Relaxed crystal structures

Au2PbSb (P-6m2), relaxed in r2SCAN+rVV10:
{"group": "P-6m2", "cell": {"a": 4.479, "c": 5.568}, "sites": [["Au", "2g", 0, 0, 0.2537], ["Pb", "1c", "1/3", "2/3", 0], ["Sb", "1f", "2/3", "1/3", 0.5]]}

NaSrAu2Sb2 (P-3m1), relaxed in r2SCAN+rVV10:
{"group": "P-3m1", "cell": {"a": 4.61, "c": 8.692}, "sites": [["Sr", "1a", 0, 0, 0], ["Na", "1b", 0, 0, 0.5], ["Au", "2d", "1/3", "2/3", 0.258], ["Sb", "2d", "1/3", "2/3", 0.7395]]}

KSrAu2Sb2 (P-3m1), relaxed in r2SCAN+rVV10:
{"group": "P-3m1", "cell": {"a": 4.606, "c": 9.719}, "sites": [["Sr", "1a", 0, 0, 0], ["K", "1b", 0, 0, 0.5], ["Au", "2d", "1/3", "2/3", 0.2181], ["Sb", "2d", "1/3", "2/3", 0.7556]]}

YbAuSb (P63mc), relaxed in r2SCAN+rVV10:
{"group": "P6_3mc", "cell": {"a": 4.654, "c": 7.537}, "sites": [["Yb", "2a", 0, 0, 0], ["Au", "2b", "1/3", "2/3", 0.3141], ["Sb", "2b", "1/3", "2/3", 0.7216]]}

YbAuSb (P63mc), relaxed in PBEsol:
{"group": "P6_3mc", "cell": {"a": 4.656, "c": 7.402}, "sites": [["Yb", "2a", 0, 0, 0], ["Au", "2b", "1/3", "2/3", 0.3158], ["Sb", "2b", "1/3", "2/3", 0.7214]]}

K2Au2SbTe (P-6m2), relaxed in r2SCAN+rVV10:
{"group": "P-6m2", "cell": {"a": 4.616, "c": 10.02}, "sites": [["K", "2g", 0, 0, 0.2496], ["Au", "1c", "1/3", "2/3", 0], ["Sb", "1e", "2/3", "1/3", 0], ["Te", "1d", "1/3", "2/3", 0.5], ["Au", "1f", "2/3", "1/3", 0.5]]}

KSrAu2Sb2 (P-6m2), relaxed in r2SCAN+rVV10:
{"group": "P-6m2", "cell": {"a": 4.614, "c": 9.638}, "sites": [["Sr", "1a", 0, 0, 0], ["K", "1b", 0, 0, 0.5], ["Au", "2h", "1/3", "2/3", 0.2197], ["Sb", "2i", "2/3", "1/3", 0.2432]]}
